Relaxed point defects in Ag2HgGeTe2Se2 (C2)

Each is one defect in a periodic cell, named by the atoms that it adds and removes. Nearby atoms may have rearranged, and its site needn't be the most stable one. Unless it was free, the lattice is the bulk crystal's, which may come from another functional.

One interstitial Ga atom (Ag12GaGe6Hg6Se12Te12, charge +3), loosely relaxed in r2SCAN+rVV10:
49
Lattice="-4.1194 9.1623 -5.5226 4.1194 9.1623 5.5226 5.2597 0 -10.9606" pbc="T T T"
Se 1.459 7.557 -14.521
Ag 2.895 12.463 -12.491
Ag 2.875 6.624 -12.422
Te 0.831 10.601 -11.914
Te 2.969 7.597 -9.909
Te 2.831 13.496 -9.937
Ag 1.003 9.662 -9.372
Se -0.8 7.754 -9.179
Se 5.765 10.698 -8.953
Se 5.949 4.751 -8.843
Ge 3.955 5.892 -8.174
Ge 3.884 11.912 -8.11
Ge 3.815 18.108 -8.047
Se 2.134 4.512 -7.517
Ag 0.229 6.309 -7.317
Se 1.959 10.778 -7.289
Ag 6.77 9.084 -7.188
Ag 0.087 12.605 -6.92
Te 4.951 13.706 -6.501
Te -2.064 10.462 -6.281
Te 4.885 7.34 -6.203
Hg 2.629 2.667 -5.482
Hg 2.631 8.806 -5.484
Hg 2.627 14.804 -5.486
Te 0.375 7.341 -4.766
Te 7.323 10.473 -4.678
Te 0.308 13.705 -4.464
Ag 5.164 12.611 -4.044
Ag 5.032 6.303 -3.654
Ag -1.484 9.089 -3.747
Se 3.3 10.777 -3.673
Se 3.125 4.511 -3.448
Ge 1.377 11.915 -2.851
Ge 1.445 18.105 -2.922
Ge 1.305 5.894 -2.795
Se -0.688 4.75 -2.127
Se -0.5 10.712 -1.991
Se 6.059 7.755 -1.794
Ag 4.266 9.67 -1.589
Te 2.295 7.6 -1.062
Te 2.436 13.497 -1.026
Hg 0.005 3.372 -0.006
Hg 0.006 8.761 0.003
Hg 0.007 14.067 0.007
Ga -0.007 18.145 -0.012
Te 4.425 10.602 0.953
Ag 2.384 6.627 1.449
Ag 2.352 12.458 1.527
Se 3.806 7.541 3.545

One interstitial Ga atom (Ag12GaGe6Hg6Se12Te12, charge +1), loosely relaxed in r2SCAN+rVV10:
49
Lattice="-4.1194 9.1623 -5.5226 4.1194 9.1623 5.5226 5.2597 0 -10.9606" pbc="T T T"
Se 1.694 7.6 -14.464
Ag 2.701 12.405 -12.623
Ag 2.503 6.306 -12.347
Te 0.778 10.455 -11.907
Te 3.304 7.624 -10.064
Te 2.958 13.526 -10.146
Ga 0.948 5.975 -9.581
Ag 0.955 9.19 -9.457
Se 5.935 10.798 -9.105
Se 5.892 4.676 -9.021
Se -1.149 7.641 -9.026
Ge 3.893 11.821 -8.405
Ge 4.063 5.906 -8.173
Ge 3.94 18.028 -8.235
Se 1.985 10.66 -7.56
Se 2.17 4.696 -7.319
Ag 6.716 9.489 -7.06
Ag 0.107 12.472 -7.125
Ag 0.195 6.529 -7.013
Te 4.762 13.35 -6.456
Te -1.866 10.552 -6.385
Te 4.898 7.514 -6.301
Hg 2.44 14.814 -5.759
Hg 2.572 8.864 -5.507
Hg 2.672 2.441 -5.259
Te 0.282 13.523 -4.592
Te 0.339 7.523 -4.49
Te 7.153 10.51 -4.549
Ag 5.202 6.32 -3.86
Ag -1.723 9.438 -3.899
Ag 5.315 12.482 -3.808
Se 3.189 4.585 -3.6
Se 3.247 10.781 -3.567
Ge 1.307 5.794 -2.765
Ge 1.339 11.955 -2.778
Ge 1.162 18.126 -2.624
Se -0.527 10.722 -1.961
Se -0.639 4.696 -1.939
Se 6.114 7.749 -1.914
Ag 4.148 9.535 -1.523
Te 2.485 7.294 -0.96
Te 2.303 13.643 -1.012
Hg 0.432 8.923 -0.107
Hg -0.012 2.789 -0.034
Hg 0.01 14.853 -0.006
Te 4.364 10.542 1.004
Ag 2.549 12.685 1.501
Ag 2.598 6.444 1.655
Se 3.435 7.722 3.701

One interstitial Ga atom (Ag12GaGe6Hg6Se12Te12, charge +2, atomic moments summing to 0.7 μB), loosely relaxed in r2SCAN+rVV10:
49
Lattice="-4.1194 9.1623 -5.5226 4.1194 9.1623 5.5226 5.2597 0 -10.9606" pbc="T T T"
Se 1.516 7.534 -14.514
Ag 2.87 12.488 -12.521
Ag 2.844 6.589 -12.393
Te 0.825 10.563 -11.939
Te 2.85 13.484 -9.961
Te 2.963 7.581 -9.9
Ag 0.99 9.649 -9.395
Se -0.785 7.688 -9.196
Se 5.785 10.704 -8.997
Se 5.931 4.775 -8.861
Ge 3.941 5.884 -8.152
Ge 3.903 11.9 -8.145
Ge 3.8 18.049 -8.069
Se 2.11 4.543 -7.456
Se 1.972 10.783 -7.319
Ag 0.19 6.341 -7.232
Ag 6.812 9.205 -7.149
Ag 0.098 12.627 -6.973
Te 4.962 13.648 -6.487
Te -2.037 10.501 -6.308
Te 4.895 7.406 -6.249
Hg 2.623 2.594 -5.486
Hg 2.631 8.811 -5.482
Hg 2.626 14.755 -5.484
Te 0.366 7.406 -4.715
Te 7.295 10.507 -4.652
Te 0.292 13.647 -4.479
Ag 5.155 12.633 -3.992
Ag -1.536 9.213 -3.805
Ag 5.072 6.331 -3.735
Se 3.286 10.785 -3.644
Se 3.15 4.538 -3.512
Ge 1.465 18.045 -2.898
Ge 1.321 5.882 -2.815
Ge 1.356 11.904 -2.817
Se -0.67 4.775 -2.104
Se -0.521 10.71 -1.955
Se 6.048 7.689 -1.778
Ag 4.277 9.654 -1.571
Te 2.303 7.581 -1.069
Te 2.419 13.487 -1.004
Hg 0.003 3.276 -0.003
Hg 0.006 8.726 0.003
Hg 0.009 14.245 0.01
Ga -0.004 18.168 -0.009
Te 4.429 10.558 0.977
Ag 2.411 6.594 1.426
Ag 2.384 12.489 1.556
Se 3.752 7.522 3.543
